Relaxed structures: Pm-3m RuAl(110) on Pm-3m ScRh3(100)

6 cells of RuAl(110) on 5 of ScRh3(100), with [001] along [012]; the film is strained by +3.3% and −2.6% in the plane and +0.4% along its normal. The learned potential PET-MAD placed the film on the substrate, for up to three pairs of terminations. DFT then relaxed up to 6 Å on each side of the interface, with the rest of the substrate held and the rest of the film rigid, and the same atoms of each slab alone.

The interface (36 Al, 45 Rh, 36 Ru and 15 Sc atoms), relaxed in r2SCAN+rVV10:
132
Lattice="3.8909 7.7817 0 -7.7817 3.8909 0 0 0 35.84" pbc="T T F"
Rh -1.944 1.946 6.796
Sc -7.779 3.891 6.77
Sc -3.888 3.891 6.77
Sc 0.003 3.891 6.77
Rh -5.835 5.836 6.796
Rh -1.944 5.836 6.796
Rh 1.947 5.836 6.796
Sc -3.888 7.782 6.77
Sc 0.003 7.782 6.77
Rh -1.944 9.727 6.796
Rh -3.891 1.946 8.68
Rh 0 1.946 8.68
Rh -5.836 3.89 8.68
Rh -1.945 3.89 8.68
Rh 1.946 3.891 8.68
Rh -3.891 5.837 8.68
Rh 0 5.837 8.68
Rh -1.945 7.781 8.68
Rh 1.946 7.781 8.68
Rh -3.891 9.728 8.68
Sc -0.002 0.003 10.625
Rh -1.946 1.947 10.607
Sc -3.893 3.894 10.625
Sc -0.002 3.894 10.625
Rh -5.837 5.838 10.607
Rh -1.946 5.838 10.607
Rh 1.945 5.838 10.607
Sc -3.893 7.784 10.625
Sc -0.002 7.784 10.625
Rh -1.946 9.729 10.607
Rh -3.888 1.956 12.547
Rh -0.02 5.822 12.546
Rh -1.965 7.772 12.54
Rh 1.965 7.793 12.511
Rh -3.876 9.737 12.545
Rh -0.007 1.982 12.552
Rh -5.823 3.901 12.56
Rh -1.96 3.9 12.575
Rh 1.917 3.907 12.555
Rh -3.894 5.821 12.552
Sc 0.002 7.73 14.342
Sc -7.72 3.923 14.429
Sc -3.967 7.753 14.409
Rh -1.93 1.929 14.486
Sc -3.914 3.869 14.517
Sc -0.053 3.997 14.543
Rh -5.878 5.888 14.502
Rh 1.949 5.899 14.464
Rh -1.897 9.689 14.504
Rh -1.996 5.812 14.587
Rh -2.126 7.754 16.335
Rh -3.827 9.702 16.321
Rh 1.918 4.136 16.422
Rh 2.228 7.835 16.438
Rh 0.048 9.363 16.41
Rh 0.09 2.07 16.464
Rh -2.149 3.696 16.535
Rh -5.862 3.883 16.488
Rh -4.02 5.872 16.493
Rh 0.03 6.158 16.495
Al -3.75 7.49 18.449
Ru 0.099 0.524 18.483
Ru -2.318 5.298 18.535
Ru 2.674 5.788 18.53
Al -2.368 9.999 18.472
Ru -3.678 2.675 18.58
Ru 1.469 3.07 18.58
Al -4.967 4.834 18.621
Ru -1.072 7.761 18.583
Al -1.107 2.871 18.657
Al 0.218 5.386 18.733
Al 1.391 8.088 18.686
Ru -3.073 8.732 20.601
Ru -1.785 1.597 20.704
Al 0.8 1.853 20.714
Ru -5.659 3.527 20.652
Al -3.038 3.919 20.704
Ru -0.457 4.156 20.727
Al 2.121 4.497 20.705
Ru -4.365 6.152 20.66
Al -1.757 6.471 20.737
Ru 0.82 6.78 20.734
Al 3.402 7.093 20.696
Al -0.471 9.073 20.707
Ru 0.172 0.607 22.804
Ru -3.722 2.578 22.797
Al -1.129 2.88 22.817
Ru 1.473 3.203 22.802
Al -5.013 4.836 22.777
Ru -2.422 5.167 22.81
Al 0.173 5.483 22.817
Ru 2.768 5.803 22.799
Al -3.715 7.44 22.776
Ru -1.131 7.768 22.808
Al 1.466 8.085 22.814
Al -2.427 10.018 22.77
Ru -1.773 1.593 24.916
Al 0.82 1.917 24.901
Ru -5.664 3.539 24.916
Al -3.071 3.863 24.901
Ru -0.476 4.187 24.916
Al 2.117 4.511 24.901
Ru -4.367 6.133 24.916
Al -1.774 6.457 24.901
Ru 0.82 6.781 24.916
Al 3.414 7.105 24.901
Ru -3.07 8.726 24.916
Al -0.477 9.051 24.901
Ru 0.173 0.621 26.994
Ru -3.718 2.566 26.994
Al -1.125 2.89 27.017
Ru 1.47 3.215 26.994
Al -5.016 4.836 27.017
Ru -2.421 5.16 26.994
Al 0.172 5.484 27.017
Ru 2.767 5.809 26.994
Al -3.719 7.429 27.017
Ru -1.124 7.754 26.994
Al 1.469 8.078 27.017
Al -2.422 10.023 27.017
Ru -1.77 1.594 29.091
Al 0.822 1.919 29.088
Ru -5.661 3.54 29.091
Al -3.069 3.865 29.088
Ru -0.473 4.188 29.091
Al 2.119 4.513 29.088
Ru -4.364 6.134 29.091
Al -1.772 6.459 29.088
Ru 0.824 6.782 29.091
Al 3.416 7.107 29.088
Ru -3.067 8.727 29.091
Al -0.475 9.053 29.088

The strained slab of Pm-3m RuAl(110) alone (36 Al and 36 Ru atoms), relaxed in r2SCAN+rVV10:
72
Lattice="3.8909 7.7817 0 -7.7817 3.8909 0 0 0 24" pbc="T T F"
Al -1.126 2.909 6.723
Al -5.017 4.854 6.723
Al 0.171 5.503 6.723
Al -3.72 7.448 6.723
Al 1.468 8.097 6.723
Al -2.423 10.042 6.723
Ru 0.171 0.639 6.771
Ru -3.72 2.585 6.771
Ru 1.468 3.233 6.771
Ru -2.423 5.178 6.771
Ru 2.765 5.827 6.771
Ru -1.126 7.772 6.771
Ru -1.774 1.612 8.836
Ru -5.665 3.557 8.836
Ru -0.477 4.206 8.836
Ru -4.368 6.151 8.836
Ru 0.819 6.8 8.836
Ru -3.071 8.745 8.836
Al 0.82 1.936 8.859
Al -3.071 3.882 8.859
Al 2.116 4.53 8.859
Al -1.774 6.475 8.859
Al 3.413 7.124 8.859
Al -0.477 9.069 8.859
Ru 0.171 0.639 10.948
Ru -3.72 2.585 10.948
Al -1.126 2.909 10.935
Ru 1.468 3.233 10.948
Al -5.017 4.854 10.935
Ru -2.423 5.179 10.948
Al 0.171 5.503 10.935
Ru 2.765 5.827 10.948
Al -3.72 7.448 10.935
Ru -1.126 7.773 10.948
Al 1.468 8.097 10.935
Al -2.423 10.042 10.935
Al 0.819 1.936 13.044
Al -3.072 3.882 13.044
Al 2.115 4.53 13.044
Al -1.775 6.476 13.044
Al 3.412 7.124 13.044
Al -0.478 9.069 13.044
Ru -1.774 1.612 13.059
Ru -5.665 3.558 13.059
Ru -0.477 4.206 13.059
Ru -4.368 6.151 13.059
Ru 0.819 6.8 13.059
Ru -3.071 8.745 13.059
Ru 0.172 0.64 15.137
Ru -3.719 2.585 15.137
Ru 1.469 3.233 15.137
Ru -2.422 5.179 15.137
Ru 2.766 5.827 15.137
Ru -1.125 7.773 15.137
Al -1.126 2.909 15.16
Al -5.017 4.854 15.16
Al 0.171 5.503 15.16
Al -3.72 7.448 15.16
Al 1.468 8.097 15.16
Al -2.423 10.042 15.16
Ru -1.771 1.613 17.234
Al 0.821 1.938 17.231
Ru -5.662 3.559 17.234
Al -3.07 3.884 17.231
Ru -0.474 4.207 17.234
Al 2.118 4.532 17.231
Ru -4.365 6.152 17.234
Al -1.773 6.478 17.231
Ru 0.823 6.801 17.234
Al 3.415 7.126 17.231
Ru -3.068 8.746 17.234
Al -0.476 9.072 17.231

The interface (36 Al, 45 Rh, 36 Ru and 15 Sc atoms), relaxed in r2SCAN+rVV10:
132
Lattice="3.8909 7.7817 0 -7.7817 3.8909 0 0 0 35.84" pbc="T T F"
Rh -3.889 1.945 6.717
Rh 0.002 1.945 6.717
Rh -5.834 3.884 6.718
Rh -1.943 3.884 6.718
Rh -3.889 5.836 6.717
Rh 0.002 5.836 6.717
Rh -5.834 7.775 6.718
Rh -1.943 7.775 6.718
Rh 1.948 7.775 6.718
Rh -3.889 9.727 6.717
Rh -1.945 1.944 8.544
Rh -5.835 5.835 8.544
Rh -1.944 5.835 8.544
Rh 1.946 5.835 8.544
Rh -1.945 9.726 8.544
Sc -7.779 3.893 8.569
Sc -3.889 3.893 8.569
Sc 0.002 3.893 8.569
Sc -3.889 7.784 8.569
Sc 0.002 7.784 8.569
Rh -3.889 1.944 10.491
Rh 0.001 1.944 10.491
Rh -5.836 3.887 10.491
Rh -1.945 3.887 10.491
Rh -3.889 5.835 10.491
Rh 0.001 5.835 10.491
Rh -5.836 7.778 10.491
Rh -1.945 7.778 10.491
Rh 1.946 7.778 10.491
Rh -3.889 9.726 10.491
Sc 0.004 0.014 12.435
Rh -1.951 1.948 12.409
Sc -3.886 3.883 12.442
Sc -0.003 3.895 12.442
Rh -5.835 5.834 12.419
Rh -1.937 5.827 12.409
Rh 1.943 5.838 12.413
Sc -3.893 7.763 12.435
Sc 0.001 7.78 12.438
Rh -1.941 9.72 12.413
Rh -3.89 9.725 14.319
Rh 0.022 1.99 14.376
Rh -5.829 3.878 14.373
Rh -1.945 3.888 14.404
Rh 1.941 3.898 14.373
Rh -3.91 5.787 14.375
Rh -0.003 5.842 14.388
Rh -1.953 7.744 14.353
Rh 1.955 7.814 14.354
Rh 0.004 9.716 14.387
Sc 0.02 0.067 16.177
Sc -3.907 7.711 16.176
Sc -0.001 7.778 16.227
Rh -1.891 1.958 16.343
Sc -3.961 3.803 16.31
Sc 0.071 3.972 16.309
Rh -2 5.816 16.344
Rh 2.036 5.909 16.259
Rh -2.034 9.649 16.262
Rh -5.833 5.834 16.438
Ru -2.507 7.536 18.498
Ru 2.522 8.022 18.5
Al -3.883 9.724 18.474
Ru -0.07 2.729 18.589
Al -6.343 4.526 18.629
Ru -3.807 5.044 18.589
Ru 1.258 5.522 18.611
Al -5.314 7.138 18.631
Ru -1.242 10.033 18.613
Al -2.625 2.602 18.673
Al -1.251 5.175 18.673
Al 0.009 7.778 18.938
Al -0.635 1.571 20.733
Al -4.511 3.613 20.711
Ru -1.938 3.887 20.726
Al 0.636 4.161 20.71
Ru -5.829 5.832 20.737
Al -3.239 6.204 20.732
Al 1.958 6.807 20.747
Ru -4.547 8.445 20.654
Al -1.941 8.749 20.747
Ru -3.219 11.002 20.653
Ru -0.65 6.44 20.826
Ru 0.666 9.116 20.826
Ru 0.019 2.901 22.835
Al -6.484 4.516 22.82
Ru -3.893 4.873 22.835
Ru 1.306 5.498 22.83
Al -5.172 7.149 22.819
Ru -2.589 7.455 22.838
Ru 2.605 8.101 22.838
Al -3.883 9.723 22.806
Ru -1.289 10.057 22.83
Al -2.576 2.618 22.878
Al -1.299 5.156 22.878
Al 0.008 7.778 22.877
Al -0.641 1.617 24.942
Al -4.532 3.563 24.942
Al 0.656 4.211 24.942
Al -3.235 6.157 24.942
Al 1.953 6.805 24.942
Al -1.938 8.751 24.942
Ru -1.937 3.887 24.957
Ru -5.828 5.832 24.957
Ru -0.64 6.481 24.957
Ru -4.531 8.426 24.957
Ru 0.657 9.075 24.957
Ru -3.234 11.02 24.957
Ru 0.009 2.914 27.035
Ru -3.882 4.86 27.035
Ru 1.306 5.508 27.035
Ru -2.585 7.454 27.035
Ru 2.603 8.102 27.035
Ru -1.288 10.048 27.035
Al -2.586 2.59 27.058
Al -6.477 4.535 27.058
Al -1.289 5.184 27.058
Al -5.18 7.129 27.058
Al 0.008 7.778 27.058
Al -3.883 9.723 27.058
Al -0.639 1.619 29.129
Al -4.53 3.565 29.129
Ru -1.934 3.888 29.131
Al 0.658 4.213 29.129
Ru -5.825 5.833 29.131
Al -3.233 6.159 29.129
Ru -0.637 6.482 29.131
Al 1.955 6.807 29.129
Ru -4.528 8.427 29.131
Al -1.936 8.752 29.129
Ru 0.66 9.076 29.131
Ru -3.231 11.021 29.131
